Relaxed structures: R3m KNO3(11-20) on Fm-3m BaSe(100)

4 cells of KNO3(11-20) on 5 of BaSe(100), with [1-102] along [001]; the film is strained by +4.6% and +1.0% in the plane and −0.7% along its normal. The learned potential PET-MAD placed the film on the substrate, for up to three pairs of terminations. DFT then relaxed up to 6 Å on each side of the interface, with the rest of the substrate held and the rest of the film rigid, and the same atoms of each slab alone.

The interface (30 Ba, 28 K, 28 N, 84 O and 30 Se atoms), relaxed in r2SCAN+rVV10:
200
Lattice="4.6734 4.6734 0 -14.0203 9.3468 0 0 0 50.4" pbc="T T F"
Se 0.002 0.005 6.683
Ba -2.334 2.341 6.706
Ba 2.339 2.34 6.706
Se -4.672 4.679 6.683
Se 0.002 4.679 6.683
Ba -7.008 7.014 6.706
Ba -2.334 7.014 6.706
Se -9.345 9.352 6.683
Se -4.672 9.352 6.683
Ba -7.008 11.687 6.706
Ba 0.003 0.005 9.935
Se -2.335 2.343 9.941
Se 2.338 2.343 9.941
Ba -4.67 4.679 9.935
Ba 0.003 4.679 9.935
Se -7.009 7.017 9.941
Se -2.335 7.017 9.941
Ba -9.344 9.352 9.935
Ba -4.67 9.352 9.935
Se -7.008 11.69 9.941
Se 0 0 13.256
Ba -2.337 2.337 13.256
Ba 2.337 2.337 13.256
Se -4.673 4.673 13.256
Se 0 4.673 13.256
Ba -7.01 7.01 13.256
Ba -2.337 7.01 13.256
Se -9.347 9.347 13.256
Se -4.673 9.347 13.256
Ba -7.01 11.684 13.256
Ba 0 0 16.561
Se -2.337 2.337 16.561
Se 2.337 2.337 16.561
Ba -4.673 4.673 16.561
Ba 0 4.673 16.561
Se -7.01 7.01 16.561
Se -2.337 7.01 16.561
Ba -9.347 9.347 16.561
Ba -4.673 9.347 16.561
Se -7.01 11.684 16.561
Se -4.679 4.646 19.842
Se -9.376 13.983 19.826
Ba -2.332 2.338 19.902
Ba 2.3 2.314 19.853
Se 0.005 4.68 19.883
Ba -6.998 7.029 19.88
Ba -2.356 7.002 19.869
Se -9.314 9.393 19.872
Se -4.655 9.361 19.886
Ba -6.952 11.697 19.876
Ba -9.395 13.889 23.019
Se 2.203 2.241 23.115
Ba -4.731 4.649 23.069
Se -2.382 6.941 23.128
Ba -9.285 9.487 23.112
Ba 0.003 4.695 23.185
Se -6.991 7.072 23.152
Ba -4.621 9.351 23.238
Se -6.886 11.771 23.183
Se -2.282 2.326 23.355
O -9.232 12.821 25.564
O -5.395 4.315 25.711
O -9.433 10.672 25.814
O -4.625 10.721 25.772
O 0.397 4.505 25.91
O -5.104 8.662 26.236
N -9.243 11.804 26.297
K -6.687 6.572 26.391
K 0.156 1.419 26.512
K -2.882 3.508 26.473
N 1.416 4.438 26.632
K -10.731 8.213 26.561
N -1.263 8.216 26.559
N -5.112 9.868 26.558
O 1.963 3.337 26.84
O -0.759 7.106 26.769
O 1.889 5.475 27.18
O -2.276 8.606 27.173
O -9.018 11.947 27.527
O -5.598 10.238 27.653
O -4.066 5.666 28.14
O -8.161 8.066 28.232
O -11.726 10.174 28.232
O -0.819 3.369 28.252
O -7.399 6.243 29.135
K 3.014 3.654 29.25
O -3.809 3.813 29.24
N -4.039 5.049 29.226
K -0.52 6.06 29.213
N -7.786 7.428 29.242
K -4.058 8.375 29.185
O -0.436 1.515 29.312
N -0.651 2.745 29.331
O -11.025 8.427 29.318
N -11.329 9.643 29.29
K -7.645 10.601 29.332
O -4.204 5.663 30.31
O -11.204 10.343 30.331
O -0.665 3.374 30.415
O -7.763 7.995 30.366
O 1.581 5.655 30.849
O -1.924 7.992 30.849
O -5.429 10.329 30.849
O -8.934 12.665 30.849
K 0.596 1.375 31.943
K -2.909 3.711 31.943
O 2.246 3.888 31.945
N 1.788 5.064 31.943
K -6.414 6.048 31.943
O -1.259 6.225 31.945
N -1.717 7.401 31.943
K -9.919 8.385 31.943
O -4.764 8.561 31.945
N -5.222 9.737 31.943
O -8.269 10.898 31.945
N -8.727 12.074 31.943
O 1.577 5.657 33.035
O -1.928 7.994 33.035
O -5.433 10.331 33.035
O -8.938 12.667 33.035
O -0.756 3.319 33.548
O -4.261 5.655 33.548
O -7.766 7.992 33.548
O -11.271 10.329 33.548
O -0.091 1.551 34.644
N -0.549 2.727 34.642
K 2.933 3.711 34.643
O -3.596 3.888 34.644
N -4.054 5.064 34.642
K -0.572 6.048 34.643
O -7.101 6.225 34.644
N -7.559 7.401 34.642
K -4.077 8.385 34.643
O -10.606 8.561 34.644
N -11.064 9.737 34.642
K -7.582 10.722 34.643
O -0.76 3.321 35.734
O -4.265 5.657 35.734
O -7.77 7.994 35.734
O -11.275 10.331 35.734
O 1.581 5.655 36.248
O -1.924 7.992 36.248
O -5.429 10.329 36.248
O -8.934 12.665 36.248
K 0.596 1.375 37.342
K -2.909 3.711 37.342
O 2.246 3.888 37.344
N 1.788 5.064 37.342
K -6.414 6.048 37.342
O -1.259 6.225 37.344
N -1.717 7.401 37.342
K -9.919 8.385 37.342
O -4.764 8.561 37.344
N -5.222 9.737 37.342
O -8.269 10.898 37.344
N -8.727 12.074 37.342
O 1.577 5.657 38.434
O -1.928 7.994 38.434
O -5.433 10.331 38.434
O -8.938 12.667 38.434
O -0.715 3.326 38.963
O -4.22 5.663 38.963
O -7.725 7.999 38.963
O -11.23 10.336 38.963
O -0.279 1.518 40.08
N -0.587 2.731 40.057
K 2.944 3.713 40.069
O -3.784 3.854 40.08
N -4.092 5.067 40.057
K -0.561 6.05 40.069
O -7.289 6.191 40.08
N -7.597 7.404 40.057
K -4.066 8.387 40.069
O -10.794 8.528 40.08
N -11.102 9.741 40.057
K -7.572 10.723 40.069
O -0.723 3.363 41.129
O -4.229 5.7 41.129
O -7.734 8.037 41.129
O -11.239 10.373 41.129
O 1.615 5.743 41.684
O -1.89 8.08 41.684
O -5.395 10.417 41.684
O -8.9 12.753 41.684
N 2.093 5.162 42.694
N -1.412 7.498 42.694
N -4.918 9.835 42.694
N -8.423 12.172 42.694
K 0.654 1.443 42.753
K -2.851 3.779 42.753
O 2.027 3.919 42.784
K -6.356 6.116 42.753
O -1.478 6.256 42.784
K -9.861 8.453 42.753
O -4.983 8.593 42.784
O -8.488 10.93 42.784
O 2.659 5.84 43.581
O -0.846 8.177 43.581
O -4.351 10.514 43.581
O -7.856 12.85 43.581

The strained slab of R3m KNO3(11-20) alone (28 K, 28 N and 84 O atoms), relaxed in r2SCAN+rVV10:
140
Lattice="4.6734 4.6734 0 -14.0203 9.3468 0 0 0 32" pbc="T T F"
O 2.681 5.895 7.11
O -0.823 8.232 7.11
O -4.329 10.569 7.11
O -7.834 12.906 7.111
K 0.652 1.474 7.914
K -2.853 3.81 7.914
O 2.021 3.977 7.899
K -6.357 6.147 7.913
O -1.484 6.314 7.899
K -9.863 8.483 7.914
O -4.988 8.65 7.899
O -8.495 10.986 7.899
N 2.085 5.221 7.985
N -1.419 7.558 7.985
N -4.925 9.894 7.985
N -8.43 12.231 7.985
O 1.577 5.811 8.977
O -1.927 8.149 8.977
O -5.433 10.485 8.977
O -8.938 12.821 8.977
O -0.732 3.402 9.524
O -4.236 5.738 9.523
O -7.742 8.074 9.525
O -11.247 10.411 9.522
O -0.309 1.544 10.571
N -0.611 2.761 10.596
K 2.906 3.753 10.582
O -3.814 3.883 10.571
N -4.116 5.1 10.596
K -0.599 6.09 10.582
O -7.319 6.218 10.569
N -7.621 7.435 10.597
K -4.104 8.427 10.582
O -10.825 8.557 10.571
N -11.127 9.774 10.596
K -7.609 10.764 10.582
O -0.751 3.354 11.691
O -4.256 5.691 11.693
O -7.761 8.029 11.693
O -11.266 10.363 11.693
O 1.546 5.682 12.208
O -1.959 8.019 12.208
O -5.465 10.356 12.208
O -8.97 12.692 12.208
K 0.561 1.401 13.302
K -2.944 3.738 13.302
O 2.211 3.915 13.304
N 1.752 5.091 13.302
K -6.449 6.075 13.302
O -1.295 6.252 13.304
N -1.753 7.427 13.302
K -9.954 8.412 13.302
O -4.8 8.588 13.304
N -5.258 9.764 13.302
O -8.305 10.925 13.304
N -8.763 12.101 13.302
O 1.542 5.684 14.394
O -1.964 8.021 14.394
O -5.469 10.358 14.394
O -8.974 12.694 14.394
O -0.791 3.345 14.907
O -4.296 5.682 14.907
O -7.801 8.019 14.907
O -11.306 10.356 14.907
O -0.126 1.578 16.003
N -0.584 2.754 16.001
K 2.898 3.738 16.002
O -3.631 3.915 16.003
N -4.089 5.091 16.001
K -0.607 6.075 16.002
O -7.136 6.252 16.003
N -7.594 7.427 16.001
K -4.112 8.412 16.002
O -10.642 8.588 16.003
N -11.1 9.764 16.001
K -7.617 10.748 16.002
O -0.795 3.348 17.093
O -4.3 5.684 17.093
O -7.805 8.021 17.093
O -11.31 10.358 17.093
O 1.546 5.682 17.607
O -1.959 8.019 17.607
O -5.465 10.356 17.607
O -8.97 12.692 17.607
K 0.561 1.401 18.701
K -2.944 3.738 18.701
O 2.211 3.915 18.703
N 1.752 5.091 18.701
K -6.449 6.075 18.701
O -1.295 6.252 18.703
N -1.753 7.427 18.701
K -9.954 8.412 18.701
O -4.8 8.588 18.703
N -5.258 9.764 18.701
O -8.305 10.925 18.703
N -8.763 12.101 18.701
O 1.542 5.684 19.793
O -1.964 8.021 19.793
O -5.469 10.358 19.793
O -8.974 12.694 19.793
O -0.75 3.353 20.322
O -4.255 5.69 20.322
O -7.761 8.026 20.322
O -11.266 10.363 20.322
O -0.315 1.545 21.439
N -0.623 2.758 21.416
K 2.908 3.74 21.428
O -3.82 3.881 21.439
N -4.128 5.094 21.416
K -0.597 6.077 21.428
O -7.325 6.218 21.439
N -7.633 7.431 21.416
K -4.102 8.414 21.428
O -10.83 8.555 21.439
N -11.138 9.768 21.416
K -7.607 10.75 21.428
O -0.759 3.39 22.488
O -4.264 5.727 22.488
O -7.769 8.064 22.488
O -11.274 10.4 22.488
O 1.58 5.77 23.043
O -1.926 8.107 23.043
O -5.431 10.444 23.043
O -8.936 12.78 23.043
K 0.619 1.47 24.112
K -2.886 3.806 24.112
O 1.992 3.946 24.143
N 2.057 5.188 24.053
K -6.391 6.143 24.112
O -1.513 6.283 24.143
N -1.448 7.525 24.053
K -9.896 8.48 24.112
O -5.018 8.62 24.143
N -4.953 9.862 24.053
O -8.523 10.957 24.143
N -8.458 12.199 24.053
O 2.624 5.867 24.94
O -0.882 8.204 24.94
O -4.387 10.541 24.94
O -7.892 12.877 24.94
